Relaxed surfaces of CrTe (P4/nmm)

Miller indices refer to the conventional cell with roughly a = 4.1 Å, c = 6.2 Å. A slab's termination, or an adsorbate's site, needn't be the most stable one. Unless it was free, the lattice is the bulk crystal's, which may come from another functional.

A (001) slab (4 Cr and 4 Te atoms), relaxed in r2SCAN+rVV10:
8
Lattice="4.0129 0 0 0 4.0129 0 0 0 24.3115" pbc="T T F"
Te 3.01 3.01 7.131
Cr 3.01 1.003 8.938
Cr 1.003 3.01 8.938
Te 1.003 1.003 10.747
Te 3.01 3.01 13.564
Cr 3.01 1.003 15.373
Cr 1.003 3.01 15.373
Te 1.003 1.003 17.181
